Relaxed structures from a DFT study of the aqueous equilibrium [Cu(C3H4N2)(OH)] + C3H3N2⁻ ⇌ [Cu(C3H3N2)2]⁻ + H2O; ligand, in any protonation state: pyrazole

They can include metastable forms and fragments. Learned potentials proposed many of the starting structures.

A dissolved species (6 C, 1 Cu, 6 H and 4 N atoms, charge -1, singlet), relaxed in B3LYP-D4 in a continuum of water:
17
pbc="F F F"
Cu 0.057 -0.089 0.009
C 3.175 0.98 -2.213
C 2.195 1.448 -3.11
C 0.993 1.146 -2.47
N 1.262 0.544 -1.283
N 2.61 0.44 -1.121
H 4.262 1.01 -2.311
H 2.337 1.93 -4.076
H -0.035 1.322 -2.786
C -2.491 -2.116 2.288
C -2.5 -0.947 3.074
C -1.627 -0.092 2.401
N -1.147 -0.726 1.3
N -1.68 -1.977 1.227
H -3.036 -3.049 2.444
H -3.055 -0.752 3.99
H -1.319 0.926 2.637

A dissolved species (6 C, 1 Cu, 8 H, 4 N and 1 O atoms, charge -1, singlet), relaxed in B3LYP-D4 in a continuum of water:
20
pbc="F F F"
Cu -0.334 0.321 1.797
C 1.747 -2.394 -0.342
C 2.061 -2.926 0.92
C 1.396 -2.076 1.81
N 0.741 -1.115 1.115
N 0.959 -1.313 -0.213
H 2.052 -2.739 -1.332
H 2.675 -3.794 1.154
H 1.353 -2.101 2.898
C -1.672 2.381 -0.741
C -1.627 2.425 -2.152
C -0.828 1.341 -2.507
N -0.454 0.734 -1.36
N -0.955 1.351 -0.277
H -2.187 3.046 -0.049
H -2.106 3.14 -2.817
H -0.507 0.967 -3.477
O -1.281 1.545 2.907
H 0.147 -0.114 -1.174
H -1.179 1.318 3.841

A dissolved species (6 C, 1 Cu, 6 H and 4 N atoms, charge -1, singlet), relaxed in B3LYP-D4 in a continuum of water:
17
pbc="F F F"
Cu -0.127 0.029 0.066
C 0.436 3.852 1.006
C 1.264 3.861 -0.134
C 1.182 2.552 -0.609
N 0.363 1.836 0.203
N -0.1 2.636 1.202
H 0.206 4.67 1.69
H 1.834 4.69 -0.549
H 1.656 2.087 -1.474
C -1.915 -3.509 -0.233
C -0.6 -4.015 -0.211
C 0.19 -2.87 -0.108
N -0.615 -1.777 -0.073
N -1.916 -2.169 -0.15
H -2.857 -4.056 -0.305
H -0.274 -5.052 -0.262
H 1.274 -2.766 -0.057

A dissolved species (6 C, 1 Cu, 6 H and 4 N atoms, charge -1, singlet), relaxed in B3LYP-D4 in a continuum of water:
17
pbc="F F F"
Cu -0.064 -0.127 0.074
C 1.568 0.138 3.69
C 2.109 1.343 3.201
C 1.627 1.413 1.894
N 0.859 0.321 1.646
N 0.821 -0.469 2.753
H 1.686 -0.315 4.676
H 2.752 2.054 3.718
H 1.783 2.172 1.127
C -2.373 -1.639 -2.787
C -1.753 -0.672 -3.603
C -0.88 -0.02 -2.732
N -0.99 -0.573 -1.497
N -1.912 -1.574 -1.527
H -3.132 -2.376 -3.056
H -1.913 -0.478 -4.661
H -0.187 0.802 -2.915

A dissolved species (6 C, 1 Cu, 6 H and 4 N atoms, charge -1, singlet), relaxed in B3LYP-D4 in a continuum of water:
17
pbc="F F F"
Cu 0.018 -0.079 0.032
C 1.739 1.201 3.378
C 0.505 1.842 3.602
C -0.255 1.492 2.486
N 0.491 0.701 1.673
N 1.724 0.519 2.221
H 2.635 1.204 4.002
H 0.21 2.465 4.445
H -1.279 1.757 2.221
C -1.376 -2.275 -2.974
C -0.655 -1.373 -3.781
C -0.081 -0.496 -2.861
N -0.447 -0.867 -1.607
N -1.247 -1.967 -1.674
H -1.981 -3.132 -3.279
H -0.564 -1.361 -4.866
H 0.562 0.369 -3.021

A dissolved species (6 C, 1 Cu, 6 H and 4 N atoms, charge -1, singlet), relaxed in B3LYP-D4 in a continuum of water:
17
pbc="F F F"
Cu -0.116 0.036 -0.088
C 1.494 -0.318 -3.704
C 2.719 -0.29 -3.008
C 2.334 -0.167 -1.673
N 0.979 -0.126 -1.603
N 0.457 -0.219 -2.857
H 1.32 -0.405 -4.778
H 3.727 -0.35 -3.413
H 2.942 -0.104 -0.77
C -2.938 0.777 2.612
C -2.08 0.088 3.491
C -0.995 -0.259 2.686
N -1.212 0.199 1.427
N -2.412 0.84 1.378
H -3.91 1.228 2.818
H -2.226 -0.126 4.549
H -0.083 -0.804 2.932

A dissolved species with 12 outer waters (6 C, 1 Cu, 30 H, 4 N and 12 O atoms, charge -1, singlet), relaxed in B3LYP-D4 in a continuum of water:
53
pbc="F F F"
Cu -0.997 1.217 0.291
C 2.482 2.136 -1.384
C 1.768 3.155 -2.032
C 0.453 2.973 -1.597
N 0.404 1.914 -0.755
N 1.659 1.398 -0.62
H 3.547 1.904 -1.428
H 2.146 3.913 -2.715
H -0.451 3.531 -1.84
C -4.097 -0.703 1.896
C -3.847 0.12 3.006
C -2.724 0.859 2.629
N -2.341 0.487 1.384
N -3.189 -0.478 0.93
H -4.879 -1.449 1.752
H -4.398 0.173 3.943
H -2.172 1.626 3.172
O 1.532 -1.318 -0.042
H 1.607 -0.356 -0.293
H 0.957 -1.735 -0.726
O -2.416 -2.875 -0.357
H -3.105 -2.944 -1.055
H -2.627 -2.014 0.091
O 4.541 0.065 2.431
H 3.659 0.513 2.38
H 5.186 0.758 2.227
O 0.344 -1.065 2.399
H -0.538 -0.696 2.227
H 0.71 -1.257 1.497
O -4.354 -2.613 -2.383
H -4.138 -1.648 -2.298
H -4.029 -2.868 -3.26
O -3.626 -0.036 -1.843
H -2.715 0.029 -2.214
H -3.491 -0.201 -0.876
O 0.461 3.44 2.607
H 1.02 2.637 2.486
H 0.033 3.559 1.746
O 4.203 -1.801 0.376
H 3.229 -1.73 0.229
H 4.383 -1.155 1.099
O -0.241 -2.377 -1.839
H -1.039 -2.623 -1.289
H -0.026 -3.156 -2.373
O 2.033 1.169 2.176
H 1.982 1.22 1.188
H 1.434 0.418 2.397
O -1.026 0.037 -2.906
H -0.703 -0.842 -2.595
H -0.546 0.678 -2.353
O 4.987 -0.721 -2.032
H 4.722 -1.094 -1.154
H 4.232 -0.177 -2.301

A dissolved species with 12 outer waters (6 C, 1 Cu, 34 H, 4 N and 14 O atoms, charge -1, singlet), relaxed in B3LYP-D4 in a continuum of water:
59
pbc="F F F"
Cu -1.822 1.378 -0.255
C 0.263 1.045 -3.634
C -0.915 1.518 -4.236
C -1.748 1.811 -3.154
N -1.098 1.529 -1.998
N 0.146 1.057 -2.297
H 1.188 0.705 -4.101
H -1.129 1.634 -5.296
H -2.763 2.204 -3.137
C -3.475 0.103 3.146
C -3.842 1.451 3.294
C -3.24 2.08 2.203
N -2.565 1.163 1.47
N -2.709 -0.063 2.054
H -3.717 -0.75 3.782
H -4.449 1.901 4.076
H -3.255 3.127 1.903
O 0.721 -0.322 -0.003
H 0.66 0.391 0.673
H 0.655 0.136 -0.886
O -1.577 -1.796 0.191
H -2.095 -1.315 0.889
H -0.73 -1.285 0.142
O 2.365 -4.133 0.861
H 2.978 -4.658 0.325
H 1.524 -4.102 0.334
O 1.719 -0.536 3.463
H 2.231 -0.887 2.7
H 0.886 -1.065 3.456
O -2.235 -1.575 -2.439
H -2.103 -1.611 -1.456
H -2.298 -0.629 -2.642
O 4.493 0.027 -0.633
H 4.013 -0.59 -0.026
H 4.763 -0.522 -1.385
O 2.757 2.059 -1.433
H 3.327 1.302 -1.163
H 1.893 1.67 -1.691
O 0.526 1.515 2.112
H 0.944 0.845 2.711
H -0.436 1.452 2.24
O -0.706 -1.852 3.272
H -1.311 -1.209 2.84
H -0.586 -2.542 2.601
O 0.318 -2.5 -2.907
H -0.59 -2.114 -2.83
H 0.912 -1.75 -2.755
O 0.037 -3.992 -0.558
H -0.598 -3.391 -0.115
H 0.22 -3.528 -1.409
O -0.333 4.427 -1.004
H -0.677 3.589 -1.358
H 0.388 4.143 -0.391
O 2.923 -1.443 1.07
H 2.128 -1.082 0.601
H 2.822 -2.423 0.998
O 1.719 3.536 0.636
H 1.305 2.858 1.214
H 2.178 3.008 -0.063
